Relaxed point defects in InSc3O10Ba6S4Cu4 (Amm2)

Each is one defect in a periodic cell, named by the atoms that it adds and removes. Nearby atoms may have rearranged, and its site needn't be the most stable one. Unless it was free, the lattice is the bulk crystal's, which may come from another functional.

In in place of one O atom (Ba24Cu16In5O39S16Sc12, charge -1), loosely relaxed in r2SCAN:
112
Lattice="0 -11.7375 0 -11.7375 0 0 -5.8687 2.9344 -13.6536" pbc="T T T"
Sc -14.372 -5.568 -11.842
In -6.044 -9.107 -11.655
In -11.774 -8.767 -11.679
Sc -8.753 -5.839 -11.717
In -5.85 -2.976 -11.695
Sc -14.658 -0.003 -11.725
Sc -8.839 -0.033 -11.746
O -15.922 -4.254 -11.596
In -11.694 -2.901 -11.638
O -10.273 -7.275 -11.479
O -16.131 -1.458 -11.484
O -7.384 -1.494 -11.478
O -10.276 1.461 -11.469
O -13.243 -7.269 -11.392
O -10.179 -4.375 -11.382
O -13.209 -1.43 -11.359
O -13.213 1.456 -11.366
In -16.227 -7.2 -11.276
O -10.256 -1.42 -11.331
O -7.453 -7.23 -11.194
O -7.288 -4.43 -11.241
O -16.039 1.27 -11.149
O -7.486 1.298 -11.136
O -13.061 -4.32 -11.046
Ba -8.836 -8.779 -9.651
Ba -11.739 0.025 -9.652
Ba -11.687 -5.9 -9.595
Ba -14.697 -2.898 -9.625
Ba -8.788 -2.917 -9.646
Ba -5.866 -0.08 -9.621
Ba -14.598 -8.954 -9.422
Ba -6.087 -5.75 -9.208
S -11.726 -8.814 -8.024
S -14.632 -5.829 -7.966
S -11.726 -2.914 -8.03
S -5.882 -2.87 -7.975
S -14.658 -0.048 -7.963
S -8.835 -0.008 -8.035
S -8.896 -5.871 -7.906
S -5.908 -8.852 -7.845
Cu -7.507 -7.486 -6.778
Cu -10.319 -7.401 -6.769
Cu -4.301 -7.376 -6.797
Cu -13.162 -7.292 -6.773
Cu -13.189 -4.379 -6.816
Cu -10.308 -4.332 -6.796
Cu -4.283 -4.31 -6.758
Cu -13.182 -1.512 -6.796
Cu -10.285 -1.454 -6.809
Cu -4.431 -1.458 -6.777
Cu -7.394 -1.425 -6.775
Cu -4.498 1.304 -6.813
Cu -13.136 1.408 -6.771
Cu -7.404 1.401 -6.794
Cu -10.271 1.461 -6.813
Cu -7.455 -4.24 -6.715
S -5.889 -5.815 -5.614
S -2.883 -8.829 -5.523
S -11.728 -0.008 -5.494
S -8.869 -8.839 -5.416
S -11.732 -5.865 -5.447
S -8.837 -2.882 -5.441
S -2.932 -2.899 -5.449
S -5.91 -0.04 -5.411
Ba -5.84 -8.784 -4.11
Ba -2.955 -5.865 -4.067
Ba -8.803 -5.843 -4.073
Ba -11.743 -2.944 -4.052
Ba -2.946 0.015 -4.057
Ba -11.726 -8.843 -4.026
Ba -5.871 -2.944 -4.031
Ba -8.849 0.022 -4.008
O -7.3 -7.297 -2.517
O -1.509 -1.493 -2.505
O -7.324 -10.248 -2.379
O -1.473 -7.341 -2.42
O -7.349 -1.458 -2.355
O -4.393 -10.252 -2.283
O -1.468 -10.279 -2.305
O -10.258 -7.335 -2.32
O -4.391 -7.334 -2.303
O -10.274 -4.399 -2.271
O -7.342 -4.384 -2.301
O -4.405 -4.401 -2.309
O -1.479 -4.406 -2.317
O -10.288 -1.477 -2.33
O -4.414 -1.461 -2.29
O -10.266 -10.273 -2.113
Sc -2.912 -8.793 -2.075
Sc -8.729 -8.746 -2.084
Sc -11.753 -5.879 -2.116
Sc -5.876 -5.863 -2.051
Sc -8.805 -2.911 -2.068
Sc -2.938 -2.924 -2.082
Sc -5.882 0.009 -2.104
Sc -11.801 -0.076 -2.02
Ba -5.726 -8.819 -0.152
Ba -11.745 -8.742 -0.24
O -8.402 -8.503 -0.161
Ba -8.762 0.012 -0.164
O -2.834 -8.743 -0.075
O -5.911 -5.899 -0.08
Ba -2.926 -5.853 -0.101
O -0.099 -5.94 -0.149
Ba -8.842 -5.767 -0.14
Ba -11.737 -3.069 -0.111
O -8.789 -2.864 -0.076
Ba -5.883 -2.89 -0.076
O -2.919 -2.909 -0.082
O -0.372 -0.428 -0.138
O -5.94 0.003 -0.132
Ba -3.023 0.008 -0.091

In in place of one O atom (Ba24Cu16In5O39S16Sc12, charge -3), loosely relaxed in r2SCAN:
112
Lattice="0 -11.7375 0 -11.7375 0 0 -5.8687 2.9344 -13.6536" pbc="T T T"
Ba -14.675 -2.871 -13.575
Ba -17.544 -0.122 -13.578
Ba -11.788 -0.12 -13.581
In -8.81 -5.388 -13.082
In -11.021 -3.557 -11.957
In -6.594 -3.567 -11.949
Sc -14.683 -5.837 -11.842
Sc -8.8 -0.109 -11.821
Sc -14.663 0.033 -11.721
In -11.678 -8.767 -11.59
In -5.928 -8.767 -11.585
O -16.079 -7.316 -11.453
O -13.269 -7.317 -11.479
O -16.207 -4.443 -11.544
O -13.155 -4.445 -11.55
O -10.238 -1.554 -11.489
O -7.365 -1.559 -11.483
O -10.248 1.344 -11.454
O -7.352 1.34 -11.452
O -16.07 -1.349 -11.447
O -13.261 -1.35 -11.438
O -16.133 1.514 -11.375
O -13.203 1.514 -11.362
O -10.314 -7.452 -10.702
O -7.3 -7.451 -10.708
Sc -8.808 -6 -10.466
O -10.233 -4.524 -10.171
O -7.38 -4.527 -10.159
Ba -14.667 -2.905 -9.919
Ba -11.753 -0.162 -9.79
Ba -5.845 -0.166 -9.796
Ba -14.671 -8.801 -9.696
Ba -8.803 -9.126 -9.487
Ba -12.043 -5.929 -9.473
Ba -5.575 -5.935 -9.451
Ba -8.807 -2.714 -9.349
S -14.676 -0.013 -8.163
S -5.797 -8.947 -8.052
S -11.814 -8.954 -8.036
S -11.828 -2.846 -7.962
S -5.779 -2.861 -7.942
S -8.792 -0.001 -7.862
S -14.673 -5.856 -7.806
S -8.815 -6.075 -7.711
Cu -10.441 -7.495 -6.851
Cu -4.195 -4.114 -6.864
Cu -13.281 -1.384 -6.853
Cu -13.264 1.35 -6.865
Cu -4.354 1.362 -6.874
Cu -7.21 -7.528 -6.842
Cu -13.149 -7.448 -6.763
Cu -7.243 -4.364 -6.779
Cu -10.393 -4.343 -6.783
Cu -13.305 -4.17 -6.806
Cu -10.419 -1.364 -6.754
Cu -4.305 -1.397 -6.848
Cu -7.148 -1.331 -6.786
Cu -4.468 -7.458 -6.741
Cu -10.341 1.431 -6.748
Cu -7.237 1.439 -6.734
S -8.804 -2.894 -5.604
S -2.937 -8.83 -5.54
S -11.767 -5.851 -5.531
S -5.864 -5.879 -5.542
S -8.804 -8.897 -5.438
S -2.919 -2.787 -5.36
S -11.791 0.037 -5.431
S -5.802 0.04 -5.419
Ba -8.809 -5.857 -4.174
Ba -2.942 -5.8 -4.222
Ba -11.746 -8.798 -4.09
Ba -5.868 -8.798 -4.079
Ba -11.709 -2.873 -4.059
Ba -5.889 -2.881 -4.078
Ba -8.8 -0.021 -4.035
Ba -2.931 0.101 -4.015
O -4.41 -7.241 -2.515
O -1.465 -7.24 -2.52
O -10.236 -4.352 -2.469
O -7.37 -4.355 -2.492
O -4.415 -4.307 -2.472
O -1.457 -4.308 -2.475
O -10.271 -10.274 -2.37
O -7.339 -10.279 -2.354
O -10.273 -7.348 -2.438
O -7.344 -7.347 -2.433
O -4.384 -1.383 -2.359
O -1.477 -1.38 -2.355
O -4.417 -10.198 -2.306
O -1.451 -10.197 -2.304
O -10.267 -1.44 -2.291
O -7.327 -1.445 -2.306
Sc -8.807 -8.783 -2.192
Sc -2.936 -8.678 -2.226
Sc -11.68 -5.812 -2.191
Sc -5.932 -5.815 -2.19
Sc -2.932 -2.821 -2.186
Sc -8.796 -2.929 -2.071
Sc -11.737 0.004 -2.026
Sc -5.86 0.001 -2.031
Ba -2.934 -5.525 -0.615
Ba -6.056 -8.858 -0.312
Ba -11.571 -8.849 -0.326
O -11.626 -5.718 -0.259
O -5.999 -5.71 -0.258
O -8.817 -8.807 -0.176
O -2.93 -2.866 -0.154
O -5.804 -11.667 -0.052
O -8.79 -2.9 -0.084
Ba -2.931 -0.039 -0.095
O -0.058 -11.655 -0.048
Ba -8.803 -0.011 -0.012

In in place of one O atom (Ba24Cu16In5O39S16Sc12, charge +2, atomic moments summing to 0.6 μB), loosely relaxed in r2SCAN:
112
Lattice="0 -11.7375 0 -11.7375 0 0 -5.8687 2.9344 -13.6536" pbc="T T T"
Sc -8.836 -5.888 -11.758
Sc -14.526 -5.721 -11.754
In -5.815 -3.062 -11.653
In -11.668 -2.911 -11.67
Sc -8.8 -0.055 -11.706
Sc -14.636 -0.032 -11.712
In -5.9 -9.002 -11.585
In -11.783 -8.788 -11.639
O -7.553 -7.481 -11.529
In -5.6 -6.343 -11.548
O -10.351 -7.254 -11.389
O -13.152 -4.393 -11.393
O -10.148 -4.382 -11.356
O -7.352 -1.609 -11.43
O -16.084 -1.536 -11.428
O -13.184 -1.448 -11.393
O -10.231 1.457 -11.434
O -13.435 -7.344 -11.346
O -10.221 -1.443 -11.307
O -7.348 1.296 -11.268
O -16.066 1.384 -11.298
O -13.229 1.447 -11.346
O -7.124 -4.732 -11.139
O -16.084 -4.537 -10.959
Ba -8.832 -8.832 -9.66
Ba -11.717 0.012 -9.651
Ba -14.702 -8.854 -9.559
Ba -11.72 -5.858 -9.61
Ba -8.762 -2.96 -9.619
Ba -14.604 -2.883 -9.601
Ba -5.849 -0.114 -9.616
Ba -5.915 -5.718 -8.713
S -11.754 -8.805 -8.066
S -11.721 -2.911 -8.083
S -14.657 0.003 -8.089
S -8.807 -0.01 -8.098
S -5.896 -8.84 -7.955
S -14.64 -5.846 -7.952
S -8.878 -5.864 -7.934
S -5.845 -2.835 -7.852
Cu -10.268 1.417 -6.85
Cu -7.564 -7.588 -6.78
Cu -10.287 -7.4 -6.817
Cu -13.162 -7.309 -6.838
Cu -13.099 -4.356 -6.791
Cu -10.306 -4.309 -6.792
Cu -4.066 -4.114 -6.781
Cu -13.165 -1.427 -6.79
Cu -10.27 -1.436 -6.807
Cu -7.414 -1.391 -6.765
Cu -13.199 1.39 -6.827
Cu -7.346 1.367 -6.818
Cu -4.42 1.375 -6.796
Cu -4.265 -7.512 -6.713
Cu -7.547 -4.185 -6.652
Cu -4.287 -1.38 -6.749
S -5.895 -5.867 -5.593
S -8.869 -8.888 -5.464
S -2.89 -8.87 -5.507
S -11.729 -5.854 -5.499
S -11.727 -0.005 -5.541
S -5.866 -0.004 -5.465
S -8.877 -2.848 -5.422
S -2.83 -2.836 -5.417
Ba -11.745 -8.829 -4.192
Ba -5.88 -8.803 -4.082
Ba -8.798 -5.86 -4.076
Ba -2.934 -5.847 -4.084
Ba -11.727 -2.919 -4.008
Ba -5.853 -2.915 -4.029
Ba -8.81 0.012 -4.013
Ba -2.928 0.009 -3.999
O -10.265 -7.335 -2.435
O -4.411 -7.331 -2.373
O -1.49 -7.313 -2.425
O -10.262 -10.28 -2.31
O -1.475 -10.279 -2.338
O -7.331 -10.247 -2.297
O -4.416 -10.248 -2.299
O -7.33 -7.316 -2.347
O -10.251 -4.402 -2.269
O -7.333 -4.391 -2.305
O -4.378 -4.396 -2.33
O -1.454 -4.398 -2.265
O -10.259 -1.473 -2.305
O -7.337 -1.451 -2.286
O -4.4 -1.463 -2.257
O -1.466 -1.475 -2.306
Sc -8.759 -8.78 -2.091
Sc -2.983 -8.789 -2.111
Sc -11.725 -5.833 -2.103
Sc -5.852 -5.848 -2.075
Sc -8.785 -2.917 -2.045
Sc -2.927 -2.925 -2.033
Sc -11.736 -0.064 -2.016
Sc -5.867 0.007 -2.036
Ba -11.766 -8.748 -0.775
Ba -5.835 -8.788 -0.171
Ba -2.923 -5.85 -0.159
Ba -8.753 -5.801 -0.182
O -5.917 -11.694 -0.07
O -8.77 -8.685 -0.073
O -2.949 -8.72 -0.094
O -11.693 -6.011 -0.105
O -5.818 -5.871 -0.105
Ba -11.725 -3.014 -0.059
Ba -5.85 -2.898 -0.067
Ba -8.793 -0.012 -0.131
Ba -2.94 -0.014 -0.063
O -2.919 -2.96 -0.035
O -8.787 -2.914 -0.043
O -11.721 -0.143 -0.044

In in place of one O atom (Ba24Cu16In5O39S16Sc12, charge -2, atomic moments summing to 0.6 μB), loosely relaxed in r2SCAN:
112
Lattice="0 -11.7375 0 -11.7375 0 0 -5.8687 2.9344 -13.6536" pbc="T T T"
Ba -14.674 -2.876 -13.587
Ba -17.546 -0.111 -13.595
Ba -11.79 -0.109 -13.597
In -8.81 -5.33 -13.061
In -11.084 -3.51 -11.929
In -6.527 -3.517 -11.924
Sc -14.679 -5.843 -11.834
Sc -8.801 -0.092 -11.821
Sc -14.667 0.019 -11.724
In -11.684 -8.766 -11.597
In -5.922 -8.764 -11.594
O -13.146 -4.445 -11.551
O -16.078 -7.316 -11.45
O -13.269 -7.317 -11.464
O -16.207 -4.443 -11.546
O -10.238 -1.543 -11.497
O -7.365 -1.547 -11.492
O -16.079 -1.367 -11.45
O -13.257 -1.366 -11.445
O -10.247 1.357 -11.45
O -7.356 1.357 -11.449
O -16.137 1.506 -11.388
O -13.204 1.506 -11.378
O -10.282 -7.392 -10.842
O -7.326 -7.393 -10.837
Sc -8.802 -5.944 -10.411
O -10.233 -4.505 -10.19
O -7.373 -4.507 -10.177
Ba -14.667 -2.908 -9.906
Ba -11.753 -0.159 -9.786
Ba -5.847 -0.161 -9.789
Ba -14.674 -8.813 -9.695
Ba -8.805 -9.08 -9.524
Ba -12.027 -5.938 -9.475
Ba -5.58 -5.94 -9.458
Ba -8.805 -2.694 -9.349
S -11.808 -8.943 -8.063
S -5.804 -8.934 -8.067
S -14.676 -0.008 -8.147
S -11.827 -2.853 -7.966
S -5.778 -2.865 -7.948
S -8.794 0.024 -7.883
S -8.823 -6.096 -7.761
S -14.671 -5.867 -7.812
Cu -4.193 -4.12 -6.865
Cu -13.288 -1.403 -6.855
Cu -13.249 1.356 -6.866
Cu -4.366 1.369 -6.868
Cu -13.161 -7.476 -6.764
Cu -10.433 -7.51 -6.838
Cu -7.22 -7.526 -6.839
Cu -7.206 -4.361 -6.757
Cu -10.412 -4.345 -6.768
Cu -13.305 -4.181 -6.807
Cu -10.421 -1.355 -6.76
Cu -4.308 -1.402 -6.848
Cu -7.152 -1.325 -6.785
Cu -10.348 1.434 -6.763
Cu -7.248 1.448 -6.751
Cu -4.46 -7.468 -6.742
S -8.805 -2.912 -5.632
S -2.936 -8.833 -5.515
S -11.759 -5.875 -5.534
S -5.874 -5.898 -5.54
S -8.809 -8.885 -5.447
S -2.921 -2.806 -5.358
S -11.788 0.037 -5.437
S -5.812 0.044 -5.426
Ba -8.808 -5.858 -4.155
Ba -2.942 -5.819 -4.197
Ba -11.747 -8.802 -4.08
Ba -5.866 -8.801 -4.073
Ba -11.7 -2.881 -4.053
Ba -5.897 -2.887 -4.069
Ba -8.801 -0.033 -4.035
Ba -2.931 0.087 -4.033
O -4.398 -7.265 -2.457
O -1.476 -7.264 -2.461
O -10.239 -4.366 -2.45
O -7.365 -4.368 -2.467
O -4.412 -4.319 -2.463
O -1.457 -4.319 -2.462
O -10.272 -10.276 -2.367
O -7.338 -10.279 -2.356
O -10.276 -7.354 -2.419
O -7.339 -7.353 -2.414
O -4.384 -1.388 -2.364
O -1.478 -1.386 -2.363
O -4.411 -10.209 -2.316
O -1.457 -10.208 -2.313
O -7.327 -1.452 -2.301
O -10.268 -1.448 -2.289
Sc -8.806 -8.788 -2.187
Sc -2.936 -8.724 -2.216
Sc -11.688 -5.823 -2.168
Sc -5.923 -5.825 -2.168
Sc -2.932 -2.818 -2.193
Sc -8.796 -2.935 -2.068
Sc -11.737 -0.002 -2.031
Sc -5.862 -0.004 -2.034
Ba -2.934 -5.485 -0.584
Ba -11.547 -8.861 -0.314
Ba -6.073 -8.865 -0.306
O -8.812 -8.817 -0.167
O -11.637 -5.729 -0.232
O -5.982 -5.722 -0.234
O -2.932 -2.853 -0.158
O -5.807 -11.665 -0.057
O -0.059 -11.657 -0.055
O -8.794 -2.912 -0.084
Ba -2.933 -0.028 -0.072
Ba -8.802 -0.026 -0.023

In in place of one S atom (Ba24Cu16In5O40S15Sc12, charge +1), loosely relaxed in r2SCAN:
112
Lattice="0 -11.7375 0 -11.7375 0 0 -5.8687 2.9344 -13.6536" pbc="T T T"
Ba -5.867 0.006 -13.635
Sc -14.664 -5.864 -11.696
Sc -8.805 -5.864 -11.697
Sc -14.677 -0.008 -11.695
Sc -8.792 -0.006 -11.698
In -11.737 -8.792 -11.61
In -5.866 -8.786 -11.57
In -5.868 -2.955 -11.606
In -11.736 -2.942 -11.602
O -16.123 -1.452 -11.383
O -13.244 -1.456 -11.409
O -10.228 -1.454 -11.412
O -7.352 -1.454 -11.38
O -16.119 1.442 -11.375
O -13.24 1.447 -11.419
O -10.231 1.45 -11.425
O -7.352 1.443 -11.379
O -16.114 -7.288 -11.305
O -13.229 -7.302 -11.343
O -10.242 -7.3 -11.349
O -7.357 -7.289 -11.306
O -16.117 -4.444 -11.314
O -13.232 -4.43 -11.339
O -10.239 -4.43 -11.342
O -7.356 -4.443 -11.312
Ba -14.686 -8.8 -9.655
Ba -8.79 -8.802 -9.657
Ba -11.736 -0.012 -9.724
Ba -11.739 -5.861 -9.62
Ba -5.864 -5.869 -9.579
Ba -14.686 -2.936 -9.645
Ba -8.79 -2.935 -9.644
Ba -5.872 -0.005 -9.649
S -11.735 -8.97 -8.251
S -11.736 -2.755 -8.274
S -14.735 0.002 -8.153
S -8.751 0.003 -8.154
S -5.873 -8.781 -8.087
S -5.87 -2.956 -8.087
S -14.455 -5.88 -7.776
S -9.024 -5.871 -7.775
Cu -13.14 -7.749 -6.87
Cu -10.337 -7.748 -6.855
Cu -13.251 -1.332 -6.875
Cu -10.223 -1.345 -6.852
Cu -13.256 1.354 -6.851
Cu -10.234 1.362 -6.87
Cu -7.351 -7.401 -6.802
Cu -4.393 -7.4 -6.802
Cu -7.315 -4.356 -6.781
Cu -4.414 -4.346 -6.794
Cu -10.377 -3.963 -6.841
Cu -13.089 -3.947 -6.822
Cu -7.296 -1.418 -6.798
Cu -4.455 -1.425 -6.783
Cu -7.31 1.422 -6.795
Cu -4.456 1.422 -6.809
In -11.739 -5.874 -5.869
S -5.868 -5.873 -5.57
S -8.776 -2.86 -5.555
S -2.962 -2.856 -5.551
S -11.74 -0.005 -5.583
S -8.779 -8.888 -5.54
S -2.957 -8.889 -5.545
S -5.872 -0.001 -5.515
Ba -11.731 -8.907 -3.963
Ba -5.867 -8.812 -4.008
Ba -8.766 -5.875 -4.044
Ba -2.971 -5.868 -4.048
Ba -5.864 -2.934 -3.995
Ba -8.798 0.001 -3.979
Ba -2.936 -0.004 -3.979
Ba -11.735 -2.834 -3.949
O -10.268 -7.339 -2.353
O -1.463 -7.338 -2.359
O -10.267 -4.41 -2.352
O -1.463 -4.411 -2.356
O -7.335 -10.263 -2.284
O -4.396 -10.263 -2.285
O -7.337 -7.337 -2.312
O -4.394 -7.336 -2.311
O -7.339 -4.411 -2.305
O -4.392 -4.411 -2.305
O -7.335 -1.476 -2.278
O -4.395 -1.475 -2.271
O -10.259 -10.28 -2.243
O -1.473 -10.279 -2.244
O -10.258 -1.456 -2.232
O -1.473 -1.457 -2.234
Sc -8.802 -8.796 -2.013
Sc -2.928 -8.795 -2.014
Sc -11.733 -5.877 -2.009
Sc -5.865 -5.875 -2.01
Sc -8.803 -2.948 -2.009
Sc -2.926 -2.949 -2.012
Sc -5.865 0.002 -2.005
Sc -11.735 0.003 -1.94
O -5.869 -11.707 -0.051
O -11.737 -5.903 -0.051
O -5.868 -5.896 -0.052
O -11.732 -11.702 0.001
Ba -11.736 -8.812 -0.011
O -8.812 -8.778 -0.022
Ba -5.865 -8.809 -0.047
O -2.919 -8.775 -0.023
Ba -8.785 -5.859 -0.031
Ba -2.945 -5.861 -0.03
O -8.819 -2.967 -0.028
O -2.91 -2.971 -0.03
Ba -5.865 -2.932 -0.031
Ba -8.791 -0.015 -0.036
Ba -2.937 -0.015 -0.033

In in place of one S atom (Ba24Cu16In5O40S15Sc12, charge +3), loosely relaxed in r2SCAN:
112
Lattice="0 -11.7375 0 -11.7375 0 0 -5.8687 2.9344 -13.6536" pbc="T T T"
Ba -8.801 -2.925 -13.638
O -8.797 0.025 -13.646
Sc -14.67 -5.87 -11.682
Sc -8.803 -5.879 -11.695
Sc -14.67 0 -11.7
Sc -8.799 0.009 -11.669
In -11.738 -8.803 -11.628
In -5.87 -8.803 -11.627
In -11.746 -2.938 -11.62
In -5.859 -2.936 -11.619
O -10.245 -4.431 -11.378
O -7.361 -4.431 -11.385
O -10.244 -1.447 -11.382
O -7.358 -1.446 -11.373
O -16.116 1.442 -11.351
O -13.226 1.441 -11.351
O -16.119 -7.31 -11.337
O -13.225 -7.312 -11.334
O -10.244 -7.318 -11.333
O -7.365 -7.319 -11.331
O -16.108 -4.428 -11.326
O -13.234 -4.429 -11.32
O -16.106 -1.443 -11.336
O -13.236 -1.447 -11.339
O -10.242 1.455 -11.327
O -7.361 1.454 -11.318
Ba -14.672 -8.811 -9.693
Ba -11.711 -5.852 -9.681
Ba -5.895 -5.847 -9.689
Ba -8.803 -2.942 -9.654
Ba -11.716 -0.023 -9.699
Ba -5.883 -0.021 -9.688
Ba -8.806 -8.799 -9.62
Ba -14.674 -2.934 -9.626
S -8.801 -5.847 -8.082
S -11.723 -2.938 -8.089
S -5.885 -2.941 -8.09
S -8.801 -0.025 -8.093
S -11.794 -8.805 -7.933
S -5.806 -8.8 -7.928
S -14.67 -5.941 -7.93
S -14.665 0.067 -7.931
Cu -12.904 -7.051 -6.923
Cu -4.703 -7.037 -6.93
Cu -12.889 1.167 -6.949
Cu -4.698 1.174 -6.934
Cu -10.199 -7.248 -6.787
Cu -7.405 -7.237 -6.792
Cu -10.238 -4.367 -6.777
Cu -7.36 -4.375 -6.79
Cu -13.129 -4.334 -6.786
Cu -4.489 -4.341 -6.8
Cu -13.119 -1.533 -6.806
Cu -10.249 -1.5 -6.804
Cu -7.368 -1.507 -6.785
Cu -4.49 -1.539 -6.793
Cu -10.194 1.358 -6.798
Cu -7.416 1.381 -6.788
In -2.933 -8.807 -6.058
S -8.803 -8.804 -5.571
S -2.938 -2.937 -5.571
S -11.694 -5.824 -5.475
S -5.9 -5.835 -5.451
S -8.802 -2.935 -5.519
S -11.699 -0.039 -5.46
S -5.914 -0.047 -5.484
Ba -11.662 -8.801 -3.981
Ba -5.936 -8.812 -3.98
Ba -8.805 -5.863 -3.954
Ba -2.924 -5.799 -3.966
Ba -11.729 -2.939 -3.957
Ba -5.873 -2.931 -3.957
Ba -2.937 -0.078 -3.98
Ba -8.796 -0.012 -3.957
O -4.391 -10.265 -2.38
O -1.474 -10.262 -2.384
O -4.391 -7.351 -2.375
O -1.47 -7.352 -2.369
O -10.265 -10.267 -2.275
O -7.337 -10.266 -2.278
O -10.266 -7.347 -2.279
O -7.335 -7.349 -2.282
O -10.27 -4.405 -2.263
O -7.33 -4.405 -2.264
O -4.393 -4.399 -2.267
O -1.47 -4.397 -2.269
O -10.269 -1.466 -2.259
O -7.332 -1.468 -2.261
O -4.393 -1.473 -2.28
O -1.472 -1.473 -2.282
Sc -8.801 -8.805 -1.979
Sc -2.933 -8.808 -2.008
Sc -11.744 -5.88 -2.005
Sc -5.857 -5.882 -2.006
Sc -8.8 -2.939 -1.998
Sc -2.931 -2.934 -1.97
Sc -11.748 0.007 -2.008
Sc -5.855 0.005 -2.009
O -5.838 -11.713 -0.055
O -0.029 -11.711 -0.053
O -11.739 -5.897 -0.051
O -5.86 -5.905 -0.052
Ba -5.865 -2.945 -0.051
Ba -8.802 -0.006 -0.057
Ba -11.731 -8.803 -0.028
O -8.8 -8.804 -0.001
Ba -5.872 -8.8 -0.028
O -2.935 -8.827 -0.028
Ba -8.796 -5.869 -0.035
Ba -11.736 -2.939 -0.049
O -8.802 -2.939 -0.016
Ba -2.93 -0.011 -0.009

In in place of one S atom (Ba24Cu16In5O40S15Sc12, charge -1), loosely relaxed in r2SCAN:
112
Lattice="0 -11.7375 0 -11.7375 0 0 -5.8687 2.9344 -13.6536" pbc="T T T"
Ba -8.75 -8.81 -13.602
Ba -5.87 -5.933 -13.635
Ba -5.868 0.062 -13.614
Ba -14.723 2.923 -13.601
O -5.868 2.925 -13.611
Sc -14.636 -5.851 -11.715
Sc -8.842 -5.852 -11.717
In -5.87 -2.937 -11.672
Sc -14.647 -0.021 -11.701
Sc -8.83 -0.02 -11.698
In -11.74 -8.796 -11.62
In -11.74 -2.946 -11.628
O -16.069 -7.262 -11.481
O -7.41 -7.264 -11.482
O -16.069 1.398 -11.463
O -7.407 1.398 -11.462
O -16.089 -4.398 -11.427
O -7.387 -4.4 -11.426
O -16.096 -1.473 -11.417
O -7.383 -1.476 -11.417
O -13.217 1.437 -11.366
O -10.26 1.439 -11.362
In -5.87 -8.8 -11.337
O -13.223 -7.31 -11.339
O -10.256 -7.309 -11.343
O -13.217 -4.422 -11.311
O -10.26 -4.421 -11.317
O -13.214 -1.454 -11.346
O -10.267 -1.452 -11.344
Ba -5.871 -5.775 -9.761
Ba -5.872 -0.094 -9.74
Ba -14.637 -8.803 -9.645
Ba -8.838 -8.798 -9.643
Ba -11.739 -5.872 -9.606
Ba -14.666 -2.936 -9.643
Ba -8.812 -2.939 -9.644
Ba -11.74 -0.003 -9.617
In -5.871 -8.799 -8.16
S -11.738 -8.816 -8.126
S -11.738 -2.931 -8.074
S -5.868 -2.931 -8.082
S -14.665 -0.034 -8.065
S -8.805 -0.035 -8.067
S -14.652 -5.831 -8.029
S -8.821 -5.831 -8.033
Cu -7.096 -6.907 -6.924
Cu -4.626 -6.915 -6.905
Cu -7.138 1.096 -6.86
Cu -4.628 1.071 -6.894
Cu -13.212 -10.254 -6.786
Cu -13.174 -7.395 -6.776
Cu -10.296 -7.395 -6.78
Cu -13.18 -4.363 -6.787
Cu -10.296 -4.356 -6.799
Cu -7.345 -4.298 -6.786
Cu -4.399 -4.304 -6.796
Cu -13.208 -1.493 -6.813
Cu -10.275 -1.487 -6.803
Cu -7.351 -1.533 -6.791
Cu -4.379 -1.543 -6.771
Cu -10.285 1.46 -6.793
S -8.802 -8.843 -5.615
S -2.925 -8.82 -5.587
S -11.742 -0.004 -5.567
S -11.731 -5.881 -5.55
S -8.828 -2.924 -5.497
S -2.907 -2.93 -5.493
S -5.866 -5.674 -5.328
S -5.869 -0.192 -5.334
Ba -5.864 -8.808 -4.132
Ba -11.734 -8.831 -3.992
Ba -8.814 -5.884 -4.031
Ba -2.913 -5.881 -4.025
Ba -11.734 -2.922 -3.976
Ba -8.832 0.003 -3.977
Ba -2.905 0.009 -3.98
Ba -5.868 -2.936 -3.933
O -7.325 -10.257 -2.344
O -4.407 -10.254 -2.341
O -10.255 -7.344 -2.316
O -7.328 -7.347 -2.349
O -4.401 -7.344 -2.343
O -1.471 -7.343 -2.314
O -10.26 -4.41 -2.318
O -7.346 -4.412 -2.255
O -4.385 -4.409 -2.256
O -1.468 -4.408 -2.311
O -7.345 -1.471 -2.253
O -4.388 -1.47 -2.253
O -10.268 -10.275 -2.232
O -1.463 -10.274 -2.234
O -10.276 -1.473 -2.241
O -1.458 -1.47 -2.246
Sc -8.784 -8.807 -2.031
Sc -2.943 -8.805 -2.034
Sc -11.732 -5.877 -2.033
Sc -5.865 -5.882 -2.044
Sc -8.804 -2.941 -2.005
Sc -2.927 -2.938 -2.004
Sc -5.865 0.009 -2.024
Sc -11.737 -0.005 -1.915
O -5.87 -11.699 -0.058
Ba -5.865 -8.811 -0.12
O -11.733 -5.879 -0.088
Ba -8.804 -5.867 -0.075
O -5.868 -5.915 -0.068
Ba -2.926 -5.867 -0.076
Ba -5.868 -2.926 -0.053
O -8.719 -8.764 -0.046
O -3.012 -8.762 -0.048
O -8.768 -2.977 -0.027
O -2.969 -2.975 -0.025
